Relaxed structures: Pm-3m BaZrO3(100) on P63/mmc YSF(10-10)

4 cells of BaZrO3(100) on 1 of YSF(10-10), with [010] along [1-210]; the film is strained by −0.4% and −4.0% in the plane and +1.4% along its normal. The learned potential PET-MAD placed the film on the substrate, for up to three pairs of terminations. DFT then relaxed up to 6 Å on each side of the interface, with the rest of the substrate held and the rest of the film rigid, and the same atoms of each slab alone.

The interface (20 Ba, 24 F, 60 O, 24 S, 24 Y and 20 Zr atoms), relaxed in r2SCAN+rVV10:
172
Lattice="4.0266 0 0 0 16.708 0 0 0 56" pbc="T T F"
F 2.008 4.375 6.694
S 0.001 1.467 7.251
Y 4.019 4.144 7.604
S 0.004 6.968 7.555
Y 2.014 0.692 8.774
Y 2.016 8.198 8.754
F 2.014 12.564 8.803
F 2.017 3.252 8.955
S 0.004 15.524 9.68
F 0.003 4.552 9.769
S 0 9.873 9.779
Y 4.026 12.713 9.937
Y 2.012 4.185 11.059
S 2.015 6.934 11.097
F 2.017 13.079 11.149
S 2.013 1.499 11.326
F 4.025 4.122 12.13
F 0.002 12.199 12.145
Y 0.002 8.441 12.171
Y 0.001 16.642 12.184
F 2.013 4.177 13.366
S 2.013 9.796 13.366
Y 2.013 12.531 13.366
S 2.013 15.266 13.366
S 0 1.442 14.528
Y 0 4.177 14.528
S 0 6.912 14.528
F 0 12.531 14.528
Y 2.013 0 15.691
F 2.013 4.177 15.691
Y 2.013 8.354 15.691
F 2.013 12.531 15.691
F 0 4.177 16.853
S 0 9.796 16.853
Y 0 12.531 16.853
S 0 15.266 16.853
S 2.013 1.442 18.016
Y 2.013 4.177 18.016
S 2.013 6.912 18.016
F 2.013 12.531 18.016
Y 0 0 19.178
F 0 4.177 19.178
Y 0 8.354 19.178
F 0 12.531 19.178
F 2.013 4.177 20.34
S 2.013 9.796 20.34
Y 2.013 12.531 20.34
S 2.013 15.266 20.34
S 0 1.442 21.503
Y 0 4.177 21.503
S 0 6.912 21.503
F 0 12.531 21.503
Y 2 8.371 22.645
F 2.001 4.08 22.669
Y 2.021 16.666 22.685
S 0.007 9.958 23.604
F 4.011 4.692 23.751
F 2.054 12.626 23.833
S 0.007 15.366 24.123
S 2.066 1.74 24.651
Y 0.061 12.552 24.668
Y 2.002 4.417 24.891
S 1.865 7.129 25.043
Y 3.787 8.829 26.027
Y 0.067 0.562 26.084
F 4.009 4.152 26.089
F 3.523 11.107 26.316
F 1.131 12.912 26.489
S 1.727 9.226 27.699
S 2.096 0.497 27.766
F 3.042 13.776 28.163
Y 0.439 11.882 28.483
O 2.464 11.7 29.556
O 0.452 5.543 30.07
Zr 2.448 1.315 30.202
Zr 2.424 9.578 30.241
O 0.553 13.463 30.201
Zr 2.54 13.96 30.207
O 2.46 3.377 30.346
Zr 2.464 5.445 30.314
O 0.392 10.059 30.258
O 0.432 1.272 30.509
O 2.479 7.592 30.49
O 2.496 15.876 30.561
Ba 0.446 3.316 32.285
O 2.463 5.442 32.318
O 2.422 9.774 32.303
O 2.538 13.648 32.285
O 2.45 1.326 32.392
Ba 0.445 7.541 32.353
Ba 0.469 11.751 32.405
Ba 0.469 15.996 32.367
O 0.453 5.525 34.431
O 2.466 7.562 34.447
O 0.448 9.621 34.436
O 0.454 1.273 34.533
Zr 2.468 1.301 34.458
O 2.468 3.395 34.511
Zr 2.466 5.454 34.483
Zr 2.463 9.649 34.472
O 2.473 11.725 34.521
O 0.472 13.796 34.456
Zr 2.484 13.826 34.458
O 2.477 15.893 34.456
O 2.47 1.29 36.585
Ba 0.456 3.379 36.585
O 2.47 5.468 36.585
Ba 0.456 7.556 36.585
O 2.47 9.645 36.585
Ba 0.456 11.733 36.585
O 2.47 13.822 36.585
Ba 0.456 15.91 36.585
O 0.456 1.29 38.711
Zr 2.47 1.29 38.711
O 2.47 3.379 38.711
O 0.456 5.468 38.711
Zr 2.47 5.468 38.711
O 2.47 7.556 38.711
O 0.456 9.645 38.711
Zr 2.47 9.645 38.711
O 2.47 11.733 38.711
O 0.456 13.822 38.711
Zr 2.47 13.822 38.711
O 2.47 15.91 38.711
O 2.47 1.29 40.836
Ba 0.456 3.379 40.836
O 2.47 5.468 40.836
Ba 0.456 7.556 40.836
O 2.47 9.645 40.836
Ba 0.456 11.733 40.836
O 2.47 13.822 40.836
Ba 0.456 15.91 40.836
O 0.456 1.29 42.962
Zr 2.47 1.29 42.962
O 2.47 3.379 42.962
O 0.456 5.468 42.962
Zr 2.47 5.468 42.962
O 2.47 7.556 42.962
O 0.456 9.645 42.962
Zr 2.47 9.645 42.962
O 2.47 11.733 42.962
O 0.456 13.822 42.962
Zr 2.47 13.822 42.962
O 2.47 15.91 42.962
O 2.47 1.289 45.076
Ba 0.456 3.378 45.057
O 2.47 5.466 45.076
Ba 0.456 7.555 45.057
O 2.47 9.643 45.076
Ba 0.456 11.732 45.057
O 2.47 13.82 45.076
Ba 0.456 15.909 45.057
O 0.455 1.27 47.203
Zr 2.468 1.289 47.246
O 2.469 3.373 47.241
O 0.455 5.447 47.203
Zr 2.468 5.466 47.246
O 2.469 7.55 47.241
O 0.455 9.624 47.203
Zr 2.468 9.643 47.246
O 2.469 11.727 47.241
O 0.455 13.801 47.203
Zr 2.468 13.82 47.246
O 2.469 15.904 47.241
Ba 0.458 3.379 49.204
Ba 0.458 7.556 49.204
Ba 0.458 11.733 49.204
Ba 0.458 15.91 49.204
O 2.464 1.285 49.314
O 2.464 5.462 49.314
O 2.464 9.639 49.314
O 2.464 13.816 49.314

The strained slab of Pm-3m BaZrO3(100) alone (20 Ba, 60 O and 20 Zr atoms), relaxed in r2SCAN+rVV10:
100
Lattice="4.0266 0 0 0 16.708 0 0 0 33.6" pbc="T T F"
O 0.455 1.28 7.184
O 0.455 5.457 7.184
O 0.455 9.634 7.184
O 0.455 13.811 7.184
Zr 2.467 1.286 7.424
Zr 2.467 5.463 7.424
Zr 2.467 9.64 7.424
Zr 2.467 13.817 7.424
O 2.47 3.372 7.528
O 2.47 7.549 7.528
O 2.47 11.726 7.528
O 2.47 15.903 7.528
O 2.468 1.284 9.442
Ba 0.454 3.376 9.395
O 2.468 5.461 9.442
Ba 0.454 7.553 9.395
O 2.468 9.638 9.442
Ba 0.454 11.73 9.395
O 2.468 13.815 9.442
Ba 0.454 15.907 9.395
O 0.454 1.281 11.54
O 0.454 5.458 11.54
O 0.454 9.635 11.54
O 0.454 13.812 11.54
Zr 2.466 1.287 11.584
O 2.469 3.374 11.604
Zr 2.466 5.464 11.584
O 2.469 7.551 11.604
Zr 2.466 9.641 11.584
O 2.469 11.728 11.604
Zr 2.466 13.818 11.584
O 2.469 15.905 11.604
O 2.467 1.288 13.687
Ba 0.454 3.376 13.687
O 2.467 5.465 13.687
Ba 0.454 7.553 13.687
O 2.467 9.642 13.687
Ba 0.454 11.73 13.687
O 2.467 13.819 13.687
Ba 0.454 15.907 13.687
O 0.454 1.288 15.813
Zr 2.467 1.288 15.813
O 2.467 3.376 15.813
O 0.454 5.465 15.813
Zr 2.467 5.465 15.813
O 2.467 7.553 15.813
O 0.454 9.642 15.813
Zr 2.467 9.642 15.813
O 2.467 11.73 15.813
O 0.454 13.819 15.813
Zr 2.467 13.819 15.813
O 2.467 15.907 15.813
O 2.467 1.288 17.938
Ba 0.454 3.376 17.938
O 2.467 5.465 17.938
Ba 0.454 7.553 17.938
O 2.467 9.642 17.938
Ba 0.454 11.73 17.938
O 2.467 13.819 17.938
Ba 0.454 15.907 17.938
O 0.454 1.288 20.064
Zr 2.467 1.288 20.064
O 2.467 3.376 20.064
O 0.454 5.465 20.064
Zr 2.467 5.465 20.064
O 2.467 7.553 20.064
O 0.454 9.642 20.064
Zr 2.467 9.642 20.064
O 2.467 11.73 20.064
O 0.454 13.819 20.064
Zr 2.467 13.819 20.064
O 2.467 15.907 20.064
O 2.468 1.287 22.177
Ba 0.453 3.375 22.159
O 2.468 5.464 22.177
Ba 0.453 7.552 22.159
O 2.468 9.641 22.177
Ba 0.453 11.729 22.159
O 2.468 13.818 22.177
Ba 0.453 15.906 22.159
O 0.453 1.267 24.305
Zr 2.466 1.286 24.348
O 2.467 3.37 24.343
O 0.453 5.444 24.305
Zr 2.466 5.463 24.348
O 2.467 7.548 24.343
O 0.453 9.621 24.305
Zr 2.466 9.64 24.348
O 2.467 11.725 24.343
O 0.453 13.799 24.305
Zr 2.466 13.817 24.348
O 2.467 15.902 24.343
Ba 0.456 3.377 26.305
Ba 0.456 7.553 26.305
Ba 0.456 11.73 26.305
Ba 0.456 15.908 26.305
O 2.462 1.282 26.416
O 2.462 5.46 26.416
O 2.462 9.636 26.416
O 2.462 13.813 26.416

The interface (20 Ba, 24 F, 60 O, 24 S, 24 Y and 20 Zr atoms), relaxed in r2SCAN+rVV10:
172
Lattice="4.0266 0 0 0 16.708 0 0 0 56" pbc="T T F"
F 2.008 4.375 6.73
S 0.001 1.467 7.287
Y 4.019 4.144 7.64
S 0.004 6.968 7.591
Y 2.014 0.692 8.81
Y 2.016 8.198 8.79
F 2.014 12.564 8.839
F 2.017 3.252 8.99
S 0.004 15.524 9.716
F 0.003 4.552 9.805
S 0 9.873 9.815
Y 4.026 12.713 9.973
Y 2.012 4.185 11.095
S 2.015 6.934 11.133
F 2.017 13.079 11.185
S 2.013 1.499 11.361
F 4.025 4.122 12.166
Y 0.002 8.441 12.207
F 0.002 12.199 12.181
Y 0.001 16.642 12.22
F 2.013 4.177 13.402
S 2.013 9.796 13.402
Y 2.013 12.531 13.402
S 2.013 15.266 13.402
S 0 1.442 14.564
Y 0 4.177 14.564
S 0 6.912 14.564
F 0 12.531 14.564
Y 2.013 0 15.727
F 2.013 4.177 15.727
Y 2.013 8.354 15.727
F 2.013 12.531 15.727
F 0 4.177 16.889
S 0 9.796 16.889
Y 0 12.531 16.889
S 0 15.266 16.889
S 2.013 1.442 18.051
Y 2.013 4.177 18.051
S 2.013 6.912 18.051
F 2.013 12.531 18.051
Y 0 0 19.214
F 0 4.177 19.214
Y 0 8.354 19.214
F 0 12.531 19.214
F 2.013 4.177 20.376
S 2.013 9.796 20.376
Y 2.013 12.531 20.376
S 2.013 15.266 20.376
S 0 1.442 21.539
Y 0 4.177 21.539
S 0 6.912 21.539
F 0 12.531 21.539
Y 2.013 0.061 22.678
F 2.014 4.428 22.747
Y 2.017 8.281 22.702
F 2.007 12.544 22.797
S 0.002 15.182 23.453
F 0.002 3.672 23.786
S 0.004 9.771 23.779
Y 4.014 12.52 23.921
Y 2.017 3.962 24.966
S 2.035 6.773 25.062
S 2.001 1.161 25.18
F 1.966 12.177 25.188
F 3.955 13.629 25.929
Y 3.999 15.963 25.98
Y 0.029 8.451 26.059
F 0.008 4.086 26.159
S 2.049 9.576 27.32
Y 2.078 12.557 27.546
S 1.982 15.307 27.568
F 0.062 11.848 27.771
O 2.074 12.571 29.688
Ba 0.05 10.286 30.045
Ba 0.054 2.141 30.124
O 2.064 4.162 30.118
O 2.065 8.097 30.148
O 2.074 0.274 30.175
Ba 0.052 6.189 30.175
Ba 0.038 14.753 30.155
O 0.051 12.526 31.858
O 2.063 10.453 31.998
O 2.061 14.596 32.044
Zr 2.064 8.314 32.149
Zr 2.064 12.519 32.095
Zr 2.063 0.045 32.171
O 0.051 4.178 32.188
Zr 2.064 4.167 32.189
O 2.062 2.099 32.328
O 2.064 6.247 32.293
O 0.051 8.41 32.271
O 0.051 16.608 32.273
O 2.064 12.515 34.197
O 2.064 4.18 34.342
Ba 0.051 6.258 34.343
O 2.064 8.412 34.333
Ba 0.051 10.385 34.3
Ba 0.05 14.661 34.303
O 2.065 16.65 34.341
Ba 0.051 2.097 34.354
O 2.064 2.085 36.43
O 0.051 4.174 36.43
Zr 2.064 4.174 36.43
O 2.064 6.262 36.43
O 0.051 8.351 36.43
Zr 2.064 8.351 36.43
O 2.064 10.439 36.43
O 0.051 12.528 36.43
Zr 2.064 12.528 36.43
O 2.064 14.616 36.43
O 0.051 16.705 36.43
Zr 2.064 16.705 36.43
Ba 0.051 2.085 38.556
O 2.064 4.174 38.556
Ba 0.051 6.262 38.556
O 2.064 8.351 38.556
Ba 0.051 10.439 38.556
O 2.064 12.528 38.556
Ba 0.051 14.616 38.556
O 2.064 16.705 38.556
O 2.064 2.085 40.681
O 0.051 4.174 40.681
Zr 2.064 4.174 40.681
O 2.064 6.262 40.681
O 0.051 8.351 40.681
Zr 2.064 8.351 40.681
O 2.064 10.439 40.681
O 0.051 12.528 40.681
Zr 2.064 12.528 40.681
O 2.064 14.616 40.681
O 0.051 16.705 40.681
Zr 2.064 16.705 40.681
Ba 0.051 2.085 42.807
O 2.064 4.174 42.807
Ba 0.051 6.262 42.807
O 2.064 8.351 42.807
Ba 0.051 10.439 42.807
O 2.064 12.528 42.807
Ba 0.051 14.616 42.807
O 2.064 16.705 42.807
O 2.065 2.084 44.89
Zr 2.063 4.173 44.911
O 2.065 6.261 44.89
Zr 2.063 8.35 44.911
O 2.065 10.438 44.89
Zr 2.063 12.527 44.911
O 2.065 14.615 44.89
Zr 2.063 16.704 44.911
O 0.05 4.171 44.953
O 0.05 8.348 44.953
O 0.05 12.525 44.953
O 0.05 16.702 44.953
Ba 0.051 2.084 47.099
O 2.065 4.171 47.052
Ba 0.051 6.261 47.099
O 2.065 8.348 47.052
Ba 0.051 10.438 47.099
O 2.065 12.525 47.052
Ba 0.051 14.615 47.099
O 2.065 16.702 47.052
O 2.066 2.082 48.965
O 2.066 6.259 48.965
O 2.066 10.436 48.965
O 2.066 14.613 48.965
Zr 2.063 4.171 49.07
Zr 2.063 8.348 49.07
Zr 2.063 12.525 49.07
Zr 2.063 16.702 49.07
O 0.052 4.168 49.31
O 0.052 8.345 49.31
O 0.052 12.522 49.31
O 0.052 16.699 49.31

The strained slab of Pm-3m BaZrO3(100) alone (20 Ba, 60 O and 20 Zr atoms), relaxed in r2SCAN+rVV10:
100
Lattice="4.0266 0 0 0 16.708 0 0 0 33.6" pbc="T T F"
O 2.063 4.165 7.181
O 2.062 8.338 7.181
O 2.061 12.517 7.18
O 2.062 16.701 7.181
Ba 0.047 2.089 7.291
Ba 0.045 6.266 7.291
Ba 0.048 10.449 7.292
Ba 0.049 14.617 7.293
Zr 2.061 8.349 9.249
Zr 2.061 16.704 9.25
O 2.062 2.077 9.262
O 0.048 4.148 9.297
Zr 2.061 4.173 9.251
O 2.062 6.254 9.262
O 0.048 8.328 9.301
O 2.061 10.431 9.26
O 0.048 12.504 9.293
Zr 2.061 12.526 9.253
O 2.061 14.608 9.258
O 0.048 16.675 9.3
Ba 0.048 2.086 11.439
O 2.062 4.17 11.418
Ba 0.049 6.264 11.438
O 2.061 8.348 11.418
Ba 0.048 10.436 11.438
O 2.062 12.525 11.416
Ba 0.048 14.62 11.437
O 2.062 16.701 11.418
O 2.062 2.084 13.535
O 0.048 4.173 13.535
Zr 2.062 4.173 13.535
O 2.062 6.261 13.535
O 0.048 8.35 13.535
Zr 2.062 8.35 13.535
O 2.062 10.438 13.535
O 0.048 12.527 13.535
Zr 2.062 12.527 13.535
O 2.062 14.615 13.535
O 0.048 16.703 13.535
Zr 2.062 16.703 13.535
Ba 0.048 2.084 15.661
O 2.062 4.173 15.661
Ba 0.048 6.261 15.661
O 2.062 8.35 15.661
Ba 0.048 10.438 15.661
O 2.062 12.527 15.661
Ba 0.048 14.615 15.661
O 2.062 16.703 15.661
O 2.062 2.084 17.787
O 0.048 4.173 17.787
Zr 2.062 4.173 17.787
O 2.062 6.261 17.787
O 0.048 8.35 17.787
Zr 2.062 8.35 17.787
O 2.062 10.438 17.787
O 0.048 12.527 17.787
Zr 2.062 12.527 17.787
O 2.062 14.615 17.787
O 0.048 16.703 17.787
Zr 2.062 16.703 17.787
Ba 0.048 2.084 19.913
O 2.062 4.173 19.913
Ba 0.048 6.261 19.913
O 2.062 8.35 19.913
Ba 0.048 10.438 19.913
O 2.062 12.527 19.913
Ba 0.048 14.615 19.913
O 2.062 16.703 19.913
O 2.063 2.083 21.995
Zr 2.061 4.172 22.016
O 2.063 6.26 21.995
Zr 2.061 8.349 22.016
O 2.063 10.437 21.995
Zr 2.061 12.526 22.016
O 2.063 14.614 21.995
Zr 2.061 16.703 22.016
O 0.048 4.17 22.058
O 0.048 8.347 22.058
O 0.048 12.524 22.058
O 0.048 16.701 22.058
Ba 0.049 2.083 24.205
O 2.062 4.17 24.157
Ba 0.049 6.26 24.205
O 2.062 8.347 24.157
Ba 0.049 10.437 24.205
O 2.062 12.524 24.157
Ba 0.049 14.614 24.205
O 2.062 16.701 24.157
O 2.064 2.081 26.07
O 2.064 6.258 26.07
O 2.064 10.435 26.07
O 2.064 14.612 26.07
Zr 2.061 4.17 26.175
Zr 2.061 8.347 26.175
Zr 2.061 12.524 26.175
Zr 2.061 16.701 26.175
O 0.05 4.167 26.416
O 0.05 8.344 26.416
O 0.05 12.521 26.416
O 0.05 16.698 26.416
